Relaxed structures: InAs0.375P0.625/Hg0.1875Cd0.8125Se on GaSb(110)

Each layer is strained to the substrate's lattice, and an alloy is one quasirandom cell.

A superlattice of the two layers (As12Cd26Hg6In32P20Se32), relaxed in r2SCAN:
128
Lattice="8.6394 0 0 0 12.218 0 0 0 33.9512" pbc="T T T"
As 2.16 4.683 0.982
P 6.48 4.697 1.016
P 2.16 10.73 1.013
P 6.48 10.731 1.039
In 4.36 6.129 1.14
In 8.6 6.13 1.139
In 0 12.125 1.087
In 4.32 12.124 1.087
As 4.334 1.609 3.093
As 8.625 1.609 3.093
In 2.16 3.127 3.084
In 6.48 3.168 3.051
P 4.333 7.768 3.113
P 8.626 7.768 3.113
In 2.16 9.202 3.06
In 6.479 9.246 3.119
In 4.37 0.05 5.226
In 8.589 0.05 5.224
As 2.16 4.696 5.204
As 6.479 4.697 5.205
In -0.001 6.248 5.197
In 4.32 6.248 5.197
As 2.16 10.77 5.195
P 6.479 10.764 5.208
P 4.334 1.6 7.277
P 8.625 1.601 7.273
In 2.16 3.041 7.267
In 6.479 3.087 7.306
P 4.334 7.762 7.271
P 8.625 7.761 7.272
In 2.16 9.185 7.3
In 6.479 9.228 7.267
In 0 0.003 9.286
In 4.32 0.003 9.294
As 2.16 4.706 9.325
P 6.479 4.704 9.316
In 4.368 6.208 9.316
In 8.591 6.208 9.318
P 2.16 10.767 9.32
P 6.48 10.77 9.323
As 4.337 1.601 11.396
As 8.623 1.604 11.385
In 2.162 3.118 11.423
In 6.478 3.169 11.366
P 4.335 7.768 11.369
P 8.624 7.766 11.374
In 2.16 9.205 11.36
In 6.479 9.253 11.401
In 4.32 6.256 13.448
In 8.59 0.044 13.511
In 4.37 0.066 13.543
As 2.163 4.714 13.524
As 6.477 4.715 13.508
In -0.001 6.251 13.453
As 2.165 10.783 13.492
P 6.476 10.771 13.498
P 8.633 1.642 15.507
In 2.189 3.014 15.547
In 6.451 3.026 15.546
P 4.326 7.764 15.513
P 8.633 7.766 15.513
In 2.16 9.15 15.549
In 6.479 9.179 15.507
P 4.328 1.58 15.596
Hg 4.323 6.213 17.434
Hg 8.636 6.209 17.429
Hg 0.002 0.146 17.464
Cd 4.32 0.015 17.601
Se 2.16 4.526 17.71
Se 6.479 4.526 17.716
Se 2.147 10.642 17.726
Se 6.492 10.643 17.703
Se 0 7.51 19.828
Se 4.319 7.518 19.827
Se 0.001 1.418 19.857
Se 4.318 1.425 19.857
Cd 2.154 2.956 19.866
Cd 6.484 2.951 19.869
Cd 2.155 9.04 19.872
Cd 6.484 9.039 19.851
Se 2.161 4.49 22.018
Se 6.478 4.487 22.022
Cd 4.321 6.019 22.001
Cd 8.638 6.016 22.005
Se 2.162 10.59 22.017
Se 6.477 10.587 22.003
Cd 4.32 12.121 22.02
Cd 8.638 12.11 22.012
Se 4.32 1.426 24.188
Se 8.638 1.434 24.169
Cd 2.162 2.959 24.172
Cd 6.477 2.963 24.182
Se 4.321 7.549 24.168
Se 8.638 7.551 24.168
Cd 2.16 9.076 24.187
Cd 6.479 9.078 24.179
Se 2.16 4.469 26.344
Se 6.48 4.465 26.362
Hg 4.321 6.033 26.359
Hg 8.638 6.034 26.359
Se 2.177 10.584 26.362
Se 6.463 10.581 26.358
Cd 4.321 12.138 26.359
Hg 8.638 12.13 26.357
Se 0.001 1.444 28.548
Se 4.32 1.434 28.532
Cd 2.164 2.968 28.514
Cd 6.477 2.968 28.539
Cd 2.16 9.077 28.533
Cd 6.48 9.074 28.53
Se 0.001 7.549 28.56
Se 4.319 7.546 28.561
Se 2.16 4.48 30.683
Se 6.48 4.474 30.715
Cd 4.323 6.008 30.714
Cd 8.636 6.008 30.712
Se 2.161 10.597 30.701
Se 6.479 10.591 30.701
Cd 4.324 12.124 30.687
Cd 8.635 12.12 30.691
Se 4.339 1.453 32.866
Se 8.62 1.453 32.868
Cd 2.16 3.028 32.909
Se 4.329 7.596 32.867
Se 8.631 7.595 32.865
Cd 6.48 3.097 32.995
Cd 2.16 9.185 32.957
Cd 6.48 9.202 32.971
